Relaxed structures: Cu2Al3 with Au on 1 of 8 Cu sites and Zn on 5 of 12 Al sites

The cell and atoms relaxed within their starting symmetry. The learned potential PET-MAD chose the sites of any additives.

The crystal (Al7AuCu7Zn5), relaxed in r2SCAN:
{"group": "Cm", "cell": {"a": 9.934, "b": 8.266, "c": 8.715, "beta": 124.71}, "sites": [["Al", "2a", 0.1544, 0, 0.6629], ["Al", "2a", 0.1594, 0.5, 0.6745], ["Al", "2a", 0.3332, 0, 0.3298], ["Al", "4b", 0.0925, 0.2474, 0.8339], ["Al", "4b", 0.4024, 0.2594, 0.1651], ["Au", "2a", 0.0846, 0.5, 0.3336], ["Cu", "2a", 0.093, 0, 0.3347], ["Cu", "2a", 0.4093, 0, 0.6683], ["Cu", "2a", 0.4113, 0.5, 0.6739], ["Cu", "4b", 0.1535, 0.2469, 0.1616], ["Cu", "4b", 0.3407, 0.2499, 0.8328], ["Zn", "2a", 0.0022, 0.5, 0.9935], ["Zn", "2a", 0.3497, 0.5, 0.3366], ["Zn", "2a", 0.4959, 0.5, 0.0003], ["Zn", "4b", 0.2644, 0.2464, 0.5026]]}
